Relaxed structures: I41md TaAs(101) on I4/mcm BaTe2(101)

4 cells of TaAs(101) on 2 of BaTe2(101), with [010] along [11-1]; the film is strained by +3.3% and −4.2% in the plane and +0.6% along its normal. The learned potential PET-MAD placed the film on the substrate, for up to three pairs of terminations. DFT then relaxed up to 6 Å on each side of the interface, with the rest of the substrate held and the rest of the film rigid, and the same atoms of each slab alone.

The interface (32 As, 16 Ba, 32 Ta and 32 Te atoms), relaxed in r2SCAN+rVV10:
112
Lattice="6.7786 0 0 0.8824 12.2078 0 0 0 48" pbc="T T F"
Te 4.154 5.856 6.628
Te 1.206 11.96 6.628
Ba 4.339 2.072 7.357
Ba 1.391 8.176 7.357
Te 1.762 4.545 7.776
Te 5.593 10.649 7.776
Te 6.554 3.308 9.622
Te 3.606 9.412 9.622
Ba 4.148 5.922 10.094
Ba 1.2 12.026 10.094
Te 3.693 0.81 10.737
Te 0.745 6.913 10.737
Te 3.68 3.11 12.328
Te 0.732 9.214 12.328
Ba 7.069 4.071 12.962
Ba 4.121 10.175 12.962
Te 0.899 0.601 13.596
Te 4.729 6.705 13.596
Te 2.631 5.691 15.133
Te 6.461 11.795 15.133
Ba 3.239 2.221 15.767
Ba 7.069 8.325 15.767
Te 6.628 3.183 16.401
Te 3.68 9.287 16.401
Te 6.628 5.514 17.938
Te 3.68 11.618 17.938
Ba 6.187 0.371 18.572
Ba 3.239 6.475 18.572
Te 3.847 3.005 19.206
Te 0.899 9.109 19.206
Te 1.748 1.991 20.744
Te 5.579 8.095 20.744
Ba 6.187 4.625 21.378
Ba 3.239 10.729 21.378
Te 2.798 5.587 22.012
Te 6.628 11.69 22.012
Te 5.54 1.925 23.415
Te 3.011 8.031 23.477
Ba 2.062 2.434 24.112
Ba 6.501 8.527 24.056
Te 6.697 5.211 24.867
Te 2.943 11.261 24.88
Ba 3.469 5.748 25.943
Ba 6.242 11.935 25.966
Te 0.706 8.828 27.743
Te 1.935 2.718 27.778
Te 5.34 2.757 27.768
Te 4.079 8.819 27.767
As 2.09 6.005 28.834
As 5.473 5.994 28.772
As 4.259 12.094 28.777
As 7.644 12.112 28.834
Ta 0.327 4.163 29.479
Ta 3.713 4.154 29.494
Ta 5.857 10.246 29.483
Ta 2.471 10.254 29.459
Ta 1.734 1.288 30.196
Ta 5.093 1.291 30.209
Ta 3.848 7.392 30.212
Ta 7.209 7.398 30.192
As 0.77 9.707 31.346
As 4.151 9.709 31.347
As 2.01 3.6 31.354
As 5.404 3.604 31.352
As 3.406 0.803 32.145
As 6.796 0.808 32.136
As 2.141 6.91 32.137
As 5.535 6.908 32.144
Ta 0.37 5.018 32.714
Ta 3.759 5.019 32.717
Ta 2.511 11.123 32.713
Ta 5.902 11.121 32.715
Ta 1.756 2.217 33.532
Ta 5.146 2.219 33.531
Ta 3.888 8.323 33.529
Ta 7.279 8.323 33.529
As 2.048 4.574 34.649
As 5.438 4.574 34.649
As 0.795 10.678 34.649
As 4.184 10.678 34.649
As 3.44 1.77 35.474
As 6.829 1.77 35.474
As 2.186 7.874 35.474
As 5.575 7.874 35.474
Ta 3.81 5.992 36.014
Ta 7.199 5.992 36.014
Ta 2.557 12.096 36.014
Ta 5.946 12.096 36.014
Ta 1.795 3.19 36.868
Ta 5.184 3.19 36.868
Ta 3.93 9.294 36.868
Ta 7.32 9.294 36.868
As 2.117 5.565 37.898
As 5.506 5.565 37.898
As 0.863 11.669 37.898
As 4.253 11.669 37.898
As 3.459 2.748 38.867
As 6.849 2.748 38.867
As 2.206 8.852 38.867
As 5.595 8.852 38.867
Ta 1.739 0.795 39.362
Ta 5.128 0.795 39.362
Ta 3.875 6.899 39.362
Ta 7.264 6.899 39.362
Ta 1.786 4.372 40.051
Ta 5.175 4.372 40.051
Ta 3.922 10.476 40.051
Ta 7.311 10.476 40.051
As 0.192 0.282 41.389
As 3.581 0.282 41.389
As 2.328 6.386 41.389
As 5.717 6.386 41.389

The strained slab of I41md TaAs(101) alone (32 As and 32 Ta atoms), relaxed in r2SCAN+rVV10:
64
Lattice="6.7786 0 0 0.8824 12.2078 0 0 0 25.92" pbc="T T F"
As 2.084 5.99 6.682
As 5.473 5.99 6.681
As 4.22 12.094 6.682
As 7.609 12.094 6.682
Ta 0.363 4.176 7.421
Ta 3.753 4.176 7.421
Ta 2.5 10.281 7.421
Ta 5.888 10.281 7.421
Ta 1.685 1.311 8.06
Ta 5.075 1.312 8.06
Ta 3.822 7.415 8.06
Ta 7.21 7.415 8.06
As 2.035 3.63 9.229
As 5.424 3.63 9.229
As 0.781 9.734 9.228
As 4.171 9.734 9.229
As 3.399 0.848 10.009
As 6.788 0.848 10.009
As 2.146 6.952 10.009
As 5.535 6.952 10.009
Ta 0.38 5.056 10.588
Ta 3.769 5.056 10.588
Ta 2.516 11.16 10.588
Ta 5.905 11.16 10.588
Ta 1.758 2.261 11.412
Ta 5.147 2.26 11.412
Ta 3.894 8.364 11.412
Ta 7.283 8.364 11.412
As 2.051 4.612 12.528
As 5.44 4.612 12.528
As 0.798 10.716 12.528
As 4.187 10.716 12.528
As 3.442 1.808 13.353
As 6.832 1.808 13.353
As 2.189 7.911 13.353
As 5.578 7.911 13.353
Ta 3.813 6.03 13.893
Ta 7.202 6.03 13.893
Ta 2.56 12.134 13.893
Ta 5.949 12.134 13.893
Ta 1.797 3.228 14.747
Ta 5.187 3.228 14.747
Ta 3.933 9.332 14.747
Ta 7.323 9.332 14.747
As 2.12 5.603 15.778
As 5.509 5.603 15.778
As 0.866 11.707 15.778
As 4.255 11.707 15.778
As 3.462 2.786 16.746
As 6.851 2.786 16.746
As 2.209 8.89 16.746
As 5.598 8.89 16.746
Ta 1.742 0.833 17.241
Ta 5.131 0.833 17.241
Ta 3.877 6.936 17.241
Ta 7.267 6.936 17.241
Ta 1.789 4.41 17.931
Ta 5.178 4.41 17.931
Ta 3.925 10.513 17.931
Ta 7.314 10.513 17.931
As 0.195 0.32 19.268
As 3.584 0.32 19.268
As 2.331 6.424 19.268
As 5.72 6.424 19.268
